Relaxed structures: amorphous Hf85Zr15 oxynitride with 50% N

A learned potential made each cell by melting and quenching, and DFT then relaxed it at 0 K.

A cell of the glass, with its volume free (Hf34N32O32Zr6), relaxed in r2SCAN+rVV10:
104
Lattice="11.0148 0 0 0 11.0148 0 0 0 11.0148" pbc="T T T"
Zr 3.633 6.706 0.062
N 6.534 2.683 0.246
O 6.995 5.293 0.201
Zr 2.506 1.832 0.28
Zr 10.468 0.648 0.515
O 7.461 7.777 0.524
O 4.639 8.494 0.709
N 1.805 6.059 0.759
N 3.197 0.069 0.914
Hf 8.308 3.712 0.944
Hf 0.792 8.042 0.995
N 3.497 3.396 1.056
Hf 6.535 9.372 1.113
O 8.966 5.746 1.441
O 0.178 9.981 1.537
N 9.213 1.989 1.709
N 4.722 6.021 1.843
O 1.083 1.285 2.006
Hf 6.891 6.195 2.05
N 0.52 4.202 2.113
O 8.118 10.318 2.08
Hf 5.23 3.13 2.183
Hf 2.558 4.811 2.333
O 2.325 8.467 2.426
N 7.072 4.046 2.71
Hf 2.265 10.596 2.67
N 10.767 7.605 2.81
O 6.413 8.109 2.825
O 5.81 1.333 2.894
Hf 10.13 5.663 3.037
Hf 4.248 7.74 3.003
Hf 7.897 1.088 3.067
O 4.347 9.828 3.121
Hf 10.795 2.415 3.166
Hf 9.991 9.636 3.424
O 3.097 0.951 3.845
N 3.915 3.739 3.798
N 2.742 6.329 3.847
O 8.075 6.272 3.825
N 9.563 0.624 4.177
N 9.819 3.921 4.183
N 0.865 9.861 4.219
Hf 1.291 7.698 4.252
Hf 5.011 0.158 4.456
Hf 7.799 4.214 4.727
N 6.891 10.297 4.764
O 0.877 2.423 4.89
N 5.063 7.296 4.889
Hf 7.025 8.207 4.856
Hf 2.924 2.516 5.08
Zr 4.058 5.385 5.194
O 0.087 6.178 5.209
N 7.504 2.138 5.267
N 9.427 8.876 5.276
O 3.914 10.094 5.794
Hf 8.274 0.285 5.915
Hf 0.156 4.055 5.894
N 6.116 4.536 5.986
N 4.475 1.618 6.122
O 1.937 8.333 6.129
O 7.824 6.897 6.23
Hf 0.374 10.001 6.219
N 2.338 4.197 6.293
O 9.242 4.804 6.434
Hf 9.744 7.092 6.503
Hf 3.936 8.235 6.641
Hf 6.179 2.552 6.895
O 6.073 8.357 6.891
O 1.641 0.465 7.011
N 4.07 6.24 7.232
Hf 6.246 6.19 7.211
O 9.826 10.987 7.307
Hf 3.633 0.255 7.443
N 10.89 8.575 7.647
N 6.74 0.403 7.72
O 10.767 3.024 7.68
Hf 3.112 4.603 8.204
O 4.787 3.352 8.329
Hf 9.031 4.196 8.372
O 9.947 6.269 8.402
N 4.197 9.473 8.357
Hf 6.306 9.609 8.483
N 7.473 2.879 8.63
Hf 0.899 1.613 8.726
N 7.353 5.575 8.769
O 8.046 8.582 8.941
Hf 9.726 9.708 8.999
O 1.477 5.535 9.084
Hf 0.78 7.418 9.054
O 2.902 0.751 9.339
O 2.129 3.168 9.379
O 0.258 10.894 9.674
Hf 6.063 4.167 9.775
O 4.394 5.42 9.787
Zr 7.12 1.171 9.895
Zr 8.641 6.616 10.237
O 8.815 0.191 10.286
N 2.26 8.311 10.316
N 9.671 4.514 10.364
N 10.394 8.001 10.43
Hf 3.678 9.872 10.413
N 5.965 10.454 10.418
N 0.403 2.232 10.701
Hf 0.673 4.358 10.768

A cell of the glass, with its volume free (Hf34N32O32Zr6), relaxed in r2SCAN+rVV10:
104
Lattice="11.0986 0 0 0 11.0986 0 0 0 11.0986" pbc="T T T"
O 10.422 0.496 0.012
N 7.366 4.098 0.381
N 0.205 8.463 0.369
O 8.78 9.158 0.545
O 2.51 3.139 0.706
Hf 0.716 2.093 0.789
Hf 3.161 5.124 0.823
Hf 2.28 7.926 0.882
O 4.168 6.871 1.07
Hf 6.507 5.939 1.369
Hf 6.174 2.563 1.515
N 6.378 8.045 1.463
Zr 6.971 9.928 1.484
Hf 10.357 10.167 1.52
N 4.999 4.23 1.636
N 1.155 6.1 1.632
N 8.29 2.05 1.723
Hf 9.204 3.974 1.656
N 8.624 5.963 1.743
Zr 10.465 7.114 1.721
O 5.676 0.52 1.951
N 0.65 0.612 2.402
N 3.124 8.954 2.417
O 0.257 3.43 2.586
Hf 4.758 7.867 2.94
N 0.052 8.892 2.892
O 8.538 10.581 2.868
O 3.213 5.617 3.026
Hf 1.801 10.108 3.355
N 6.227 5.915 3.49
Hf 4.682 4.364 3.634
Hf 1.268 5.255 3.592
O 5.915 9.572 3.637
Hf 8.23 1.554 3.7
N 6.08 2.5 3.746
O 8.748 3.877 3.738
O 10.464 6.247 3.688
Hf 5.179 0.486 3.941
Hf 8.304 5.949 3.921
O 8.732 7.944 3.921
N 3.118 0.398 4.001
Zr 0.788 2.031 4.101
O 2.555 3.553 4.236
Hf 10.754 8.131 4.723
Hf 7.762 9.475 4.729
N 9.919 1.726 4.902
N 4.373 7.308 4.917
O 1.359 6.783 5.083
N 7.131 0.391 5.151
O 0.236 4.41 5.292
N 1.421 9.493 5.384
Zr 9.458 3.663 5.825
N 4.963 4.293 5.831
N 9.595 9.822 5.832
Hf 5.76 6.222 5.865
N 4.385 1.528 6.042
N 8.016 5.445 5.962
Hf 2.84 0.157 6.064
N 1.536 1.832 6.095
Hf 6.077 2.572 6.083
Hf 2.832 7.977 6.093
Hf 3.064 3.286 6.231
O 7.054 8.113 6.171
O 10.149 7.099 6.422
Hf 8.784 0.518 6.603
O 8.057 2.482 6.645
N 4.016 9.608 6.933
O 2.465 5.248 6.983
Hf 0.496 5.718 6.961
Hf 0.198 9.746 7.262
Hf 8.549 6.705 7.621
N 10.66 3.681 7.691
N 4.948 6.904 7.729
N 1.494 7.825 7.739
Hf 5.787 8.745 7.684
O 10.264 0.542 7.948
N 1.701 10.952 7.903
O 7.467 10.724 8.027
Zr 0.82 1.808 8.092
O 5.858 2.432 8.195
O 2.66 3.063 8.258
Zr 3.457 5.794 8.732
O 7.789 5.162 8.758
N 10.334 6.16 8.841
O 7.575 8.067 8.83
O 10.279 9.064 8.895
Hf 3.237 10.029 8.898
Hf 6.034 0.623 9.278
O 8.213 2.598 9.294
Hf 9.619 4.256 9.328
O 3.963 0.712 9.403
O 5.317 9.747 9.358
Hf 6.451 3.856 9.626
Hf 0.607 7.543 9.584
Hf 8.512 9.584 9.658
Hf 3.45 2.557 10.022
N 4.436 4.504 9.977
O 1.518 1.669 10.073
N 2.217 6.284 10.267
O 2.467 8.973 10.305
N 7.423 0.031 10.707
O 5.509 2.139 10.704
Hf 8.79 1.598 10.893
N 10.293 3.298 11.079

A cell of the glass, with its volume free (Hf34N32O32Zr6), relaxed in r2SCAN+rVV10:
104
Lattice="10.9684 0 0 0 10.9684 0 0 0 10.9684" pbc="T T T"
Hf 0.923 1.504 0.012
Hf 5.331 5.446 0.069
O 8.858 3.692 0.41
N 7.743 0.852 0.519
Hf 0.843 8.151 0.539
Hf 8.639 7.722 0.622
Hf 3.885 1.991 0.905
N 6.191 3.866 0.921
N 10.389 0.385 1.016
O 6.957 6.408 1.062
Hf 2.36 5.332 1.296
O 9.594 5.944 1.333
Hf 6.463 10.392 1.374
O 4.97 8.795 1.467
N 2.09 9.529 1.476
N 4.563 0.258 1.602
O 4.282 6.054 1.739
N 1.886 1.472 1.891
Hf 7.888 4.71 1.97
O 10.209 8.242 1.977
O 1.512 6.957 2.096
O 7.487 8.529 2.23
O 3.363 3.558 2.338
O 0.771 4.529 2.307
Hf 8.851 1.197 2.376
Zr 0.814 10.78 2.555
Zr 5.799 7.295 2.784
O 7.947 2.943 2.925
Hf 3.704 9.593 2.971
Hf 10.697 6.456 3.136
N 7.296 0.038 3.179
Hf 1.33 2.823 3.366
O 10.028 10.627 3.631
O 6.334 5.445 3.669
N 10.381 2.161 3.758
N 9.06 5.305 3.788
Zr 8.426 9.296 3.874
Zr 4.425 4.28 4.026
N 4.335 7.949 3.96
O 1.709 9.348 4.161
O 9.931 7.84 4.592
N 4.326 10.748 4.6
Hf 8.993 3.402 4.677
N 2.397 3.824 4.809
O 0.994 6.323 4.801
N 1.571 1.075 4.974
N 6.976 8.159 4.971
Hf 5.91 1.011 5.127
O 7.645 2.019 5.244
Hf 7.97 6.251 5.346
Hf 10.506 0.567 5.442
N 4.902 2.868 5.476
N 4.066 5.607 5.536
Hf 2.761 10.248 5.737
O 8.671 10.371 5.698
Hf 0.716 8.166 5.755
Hf 4.774 7.534 5.897
Hf 2.095 5.332 6.137
Hf 2.731 2.294 6.192
N 8.26 4.436 6.369
O 9.784 2.086 6.586
N 2.859 8.197 6.63
N 0.46 10.019 6.703
O 6.264 6.061 6.762
Hf 7.602 9.147 6.83
N 8.62 7.322 7.149
N 6.213 0.787 7.153
Hf 5.048 4.466 7.165
Hf 7.671 2.386 7.292
N 1.353 3.488 7.338
N 3.028 0.467 7.391
O 0.58 7.074 7.54
O 5.734 8.662 7.498
N 3.322 5.502 8.045
O 3.911 2.879 8.069
Hf 10.669 2.726 8.339
Hf 7.898 5.532 8.264
N 6.609 3.732 8.522
O 8.717 9.679 8.474
Hf 1.429 10.66 8.47
Hf 4.688 0.946 8.588
Hf 9.957 7.974 8.579
O 9.533 4.294 8.774
Hf 2.492 7.311 8.791
O 8.509 1.683 9.014
Hf 2.499 3.959 9.09
N 10.914 0.815 9.234
O 6.354 6.34 9.458
Hf 5.858 8.341 9.46
N 1.677 9.063 9.688
O 5.159 10.278 9.718
N 9.109 6.59 9.793
N 4.053 7.768 10.059
N 2.763 0.868 10.221
N 0.725 3.388 10.182
Hf 9.154 10.929 10.168
O 5.24 1.928 10.284
Zr 7.144 2.665 10.491
N 1.292 6.222 10.481
O 10.048 8.934 10.522
Hf 10.305 4.987 10.582
O 7.335 9.108 10.74
O 3.577 4.291 10.801
Zr 3.47 9.785 10.877

A cell of the glass, with its volume free (Hf34N32O32Zr6), relaxed in r2SCAN+rVV10:
104
Lattice="11.0218 0 0 0 11.0218 0 0 0 11.0218" pbc="T T T"
O 8.617 4.018 0.088
N 1.338 1.129 0.228
Hf 2.677 10.719 0.709
O 2.598 6.731 0.888
N 10.978 5.66 1.038
Hf 5.889 0.711 1.114
Zr 8.795 5.845 1.066
N 6.231 2.73 1.245
Hf 5.238 4.502 1.178
N 7.995 0.554 1.305
O 4.55 10.052 1.483
N 7.666 7.675 1.574
Hf 3.963 8.014 1.567
N 10.438 2.905 1.688
Zr 8.226 2.664 1.917
Hf 0.855 7.413 1.888
Hf 8.865 9.515 1.972
Zr 0.589 1.433 2.178
N 2.089 9.192 2.165
N 5.078 6.296 2.332
O 10.508 10.83 2.454
O 3.706 4.085 2.596
O 2.677 0.914 2.733
N 8.868 4.713 2.799
Hf 10.988 4.589 2.92
N 10.299 8.262 3.017
O 5.397 0.77 3.177
Hf 6.483 7.55 3.346
N 1.558 6.252 3.44
N 7.52 9.513 3.522
N 4.466 8.414 3.596
Hf 3.874 10.379 3.578
N 1.108 2.976 3.789
Hf 3.074 2.663 3.867
Hf 3.658 5.811 3.854
Hf 0.656 9.805 3.896
N 7.929 2.335 3.95
Hf 6.965 0.679 4.483
N 7.893 6.708 4.658
Hf 8.455 4.245 4.788
Hf 8.761 8.515 4.939
O 2.432 9.598 4.9
O 0.025 0.382 5.039
O 10.424 5.35 4.963
O 3.638 4.228 5.166
O 5.053 6.521 5.234
Hf 0.699 6.936 5.264
O 2.68 1.565 5.545
N 10.814 8.8 5.503
O 4.721 10.528 5.467
O 6.628 4.456 5.577
Zr 4.131 8.394 5.74
O 8.272 10.56 5.702
Hf 0.569 2.299 5.788
O 5.895 1.692 6.016
O 6.357 8.48 6.039
N 2.574 6.905 6.129
N 9.66 3.079 6.18
Hf 6.759 6.444 6.41
Hf 10.152 10.423 6.725
N 1.237 4.001 6.793
Hf 4.048 0.991 6.9
Hf 2.956 4.842 7.043
Hf 5.964 3.411 7.16
Hf 10.425 4.884 7.206
O 8.462 5.609 7.244
O 8.853 8.615 7.263
O 0.164 6.836 7.41
Hf 7.042 9.878 7.431
O 0.081 1.11 7.496
N 4.072 3.033 7.831
O 3.718 8.884 7.766
Hf 9.213 2.131 8.056
N 5.928 5.362 8.064
O 5.391 10.964 8.09
N 8.469 0.133 8.169
Hf 1.949 7.901 8.234
O 0.325 9.6 8.278
O 2.651 0.954 8.437
O 7.344 2.915 8.48
O 6.333 8.442 8.691
N 2.896 6.183 8.785
N 9.821 3.972 8.882
Zr 9.956 7.995 9.076
Hf 0.955 0.292 9.299
Hf 7.852 4.904 9.261
Hf 4.576 9.743 9.486
Hf 4.865 6.057 9.629
Hf 3.267 2.625 9.784
N 10.069 1.354 9.912
N 1.491 3.598 9.92
N 8.717 6.69 9.936
O 0.713 7.307 9.872
N 2.495 9.681 10.023
Hf 8.471 0.066 10.295
Hf 1.831 5.529 10.467
O 6.432 10.307 10.533
Hf 10.637 3.161 10.64
N 3.926 4.464 10.636
Zr 7.162 8.012 10.629
O 4.884 7.973 10.686
N 9.153 9.258 10.672
O 4.217 0.938 10.772
N 6.502 5.683 10.86

A cell of the glass, with its volume free (Hf34N32O32Zr6), relaxed in r2SCAN+rVV10:
104
Lattice="11.0317 0 0 0 11.0317 0 0 0 11.0317" pbc="T T T"
Zr 2.732 2.993 0.002
O 10.101 6.009 0.127
Hf 5.097 5.993 0.339
O 3.914 10.009 0.336
O 7.017 2.322 0.434
O 2.808 6.149 0.465
O 9.359 3.309 0.627
O 4.479 1.68 0.698
O 7.067 5.289 0.683
Hf 2.68 8.218 0.885
Hf 6.143 8.947 0.892
Hf 0.547 10.975 1.126
Hf 10.584 4.623 1.399
N 4.401 4.356 1.502
N 7.823 7.732 1.523
O 8.051 10.509 1.454
Hf 8.772 1.539 1.551
N 4.662 7.614 1.665
N 1.418 3.962 1.82
O 2.057 1.212 1.902
Hf 3.817 0.215 1.951
Hf 5.798 2.934 2.03
Hf 7.771 5.852 2.537
O 1.837 7.216 2.471
Hf 2.887 5.306 2.596
O 2.711 9.613 2.567
N 10.798 9.844 2.64
O 10.466 1.579 2.685
Hf 8.967 8.963 2.713
O 5.399 10.011 2.659
O 9.567 5.052 3.056
N 7.526 1.712 3.173
O 4.794 1.529 3.301
N 6.693 4.264 3.386
Hf 1.361 2.57 3.454
Hf 4.119 8.443 3.624
O 9.838 7.494 3.823
Hf 6.625 0.077 3.944
Hf 0.854 8.208 3.993
N 2.982 3.667 4.129
O 7.004 6.931 4.056
Zr 10.237 0.206 4.4
N 3.945 6.449 4.372
N 8.2 9.857 4.407
O 1.142 0.832 4.643
O 0.284 3.586 4.835
Hf 5.675 5.505 4.763
N 0.996 6.328 4.806
Hf 7.457 2.885 4.997
Hf 10.081 5.817 5.115
N 2.621 8.745 5.134
O 5.383 9.088 5.175
Hf 4.277 2.402 5.317
O 0.019 9.657 5.411
N 9.193 1.498 5.716
N 6.317 1.056 5.761
Hf 7.358 8.296 5.793
N 8.686 4.286 5.893
Zr 1.967 4.858 5.869
N 5.785 3.802 5.983
Hf 1.824 10.408 6.105
N 3.473 0.659 6.161
O 8.821 6.989 6.353
Hf 3.955 7.467 6.415
Hf 10.358 3.031 6.589
N 5.997 6.624 6.578
N 3.245 3.295 6.848
Zr 5.119 10.546 6.914
N 0.132 4.969 7.016
Zr 8.075 0.416 7.171
O 0.836 1.79 7.334
Hf 7.605 5.393 7.269
N 7.095 9.689 7.283
N 3.094 5.94 7.372
O 3.853 9.051 7.632
Hf 4.715 4.324 7.954
Hf 2.847 1.726 8.06
N 1.381 10.272 8.179
O 9.715 10.763 8.428
N 6.724 4.113 8.641
N 4.383 0.318 8.699
N 9.948 3.068 8.774
O 8.774 5.771 8.94
N 7.48 1.313 8.985
Hf 10.726 5.104 8.951
O 0.65 7.068 8.994
Hf 11.008 1.235 9.139
Hf 0.037 8.972 9.245
N 4.081 2.911 9.408
Hf 2.532 6.208 9.379
Hf 3.037 9.93 9.401
O 4.483 5.593 9.546
Hf 8.085 3.18 9.746
Hf 5.559 1.362 9.948
O 1.457 4.479 9.866
O 3.239 8.004 9.909
N 9.161 8.69 10.022
N 1.784 1.446 10.092
Zr 8.372 10.549 10.185
O 6.3 7.56 10.431
Hf 8.284 6.987 10.588
O 6.334 10.52 10.617
N 1.181 9.452 10.894
N 9.995 0.632 11

A cell of the glass, with its volume free (Hf34N32O32Zr6), relaxed in r2SCAN+rVV10:
104
Lattice="11.0221 0 0 0 11.0221 0 0 0 11.0221" pbc="T T T"
N 1.457 4.889 0.114
O 5.353 2.145 0.163
N 10.346 3.177 0.244
Hf 9.842 8.024 0.264
O 6.664 10.252 0.331
O 9.393 0.596 0.761
N 7.807 4.224 0.774
N 4.87 5.06 0.871
N 0.572 8.749 0.872
Hf 3.513 1.408 1.185
Hf 10.814 4.99 1.272
Hf 2.518 8.709 1.313
Zr 2.882 4.761 1.534
Hf 0.1 10.744 1.532
Hf 6.073 3.368 1.635
N 2.261 10.811 1.555
O 4.894 8.559 1.675
O 9.051 9.253 1.658
Hf 9.176 2.336 1.868
O 2.2 2.825 1.879
O 2.962 6.804 2.049
N 9.849 6.7 2.09
Hf 7.066 9.454 2.135
Hf 8.072 5.623 2.341
O 10.799 1.488 2.73
O 4.554 2.472 2.686
Zr 5.189 6.585 2.75
N 7.151 7.485 2.702
N 7.379 2.007 2.863
O 5.604 10.706 3.045
N 1.024 4.996 3.117
N 9.38 4.085 3.183
N 6.424 4.733 3.295
Hf 9.701 8.225 3.432
O 10.894 9.978 3.46
Zr 1.033 2.78 3.63
O 3.78 5.106 3.604
O 2.577 8.7 3.561
Hf 2.139 6.604 4.024
N 8.118 9.855 4.101
Hf 4.367 9.57 4.172
Zr 6.901 0.636 4.385
O 2.716 2.131 4.458
Hf 4.371 3.378 4.545
Hf 7.553 3.503 4.564
N 5.059 7.634 4.637
Hf 10.348 5.285 4.718
N 0.351 7.549 4.68
Zr 1.301 9.759 4.874
N 8.811 6.906 5.025
Hf 7.217 8.276 5.241
O 8.676 1.511 5.414
N 5.978 2.262 5.387
O 0.5 0.774 5.506
N 0.481 3.578 5.483
N 3.15 10.589 5.458
O 5.818 10.08 5.66
N 2.729 6.058 5.919
N 8.856 4.188 6.012
N 5.939 4.819 6.042
Hf 9.555 10.777 6.009
Hf 2.262 1.355 6.467
Hf 4.68 6.49 6.482
O 0.152 9.546 6.511
N 3.54 3.153 6.614
Hf 10.282 7.755 6.625
O 10.986 5.774 6.702
N 8.552 9.139 6.747
Hf 10.142 2.7 6.822
Hf 1.87 4.465 6.799
O 6.592 7.304 7.043
Hf 7.646 5.426 7.096
Zr 5.453 3.109 7.326
Hf 4.546 10.248 7.32
O 3.78 8.325 7.387
O 9.71 0.795 7.755
O 1.101 2.485 7.838
N 2.843 0.127 8.046
O 5.453 1.222 8.099
O 8.985 6.75 8.081
O 0.674 7.588 8.403
N 10.055 3.81 8.628
N 4.281 5.905 8.572
Hf 7.596 8.47 8.596
N 6.919 4.304 8.741
O 1.619 5.042 8.699
Hf 2.699 7.266 8.723
Hf 10.719 5.784 8.798
N 5.965 9.774 8.831
Hf 9.528 0.18 9.745
O 7.929 1.594 9.807
N 9.111 9.263 9.76
Hf 6.069 0.673 9.948
Hf 0.973 3.202 9.941
Hf 2.364 10.8 9.902
Hf 8.507 3.531 9.969
Hf 5.679 5.543 9.989
N 6.552 7.352 10.165
O 0.411 0.173 10.297
N 3.097 8.591 10.272
O 2.456 1.877 10.475
O 9.916 6.079 10.608
Hf 5.221 8.865 10.6
O 4.253 10.963 10.731
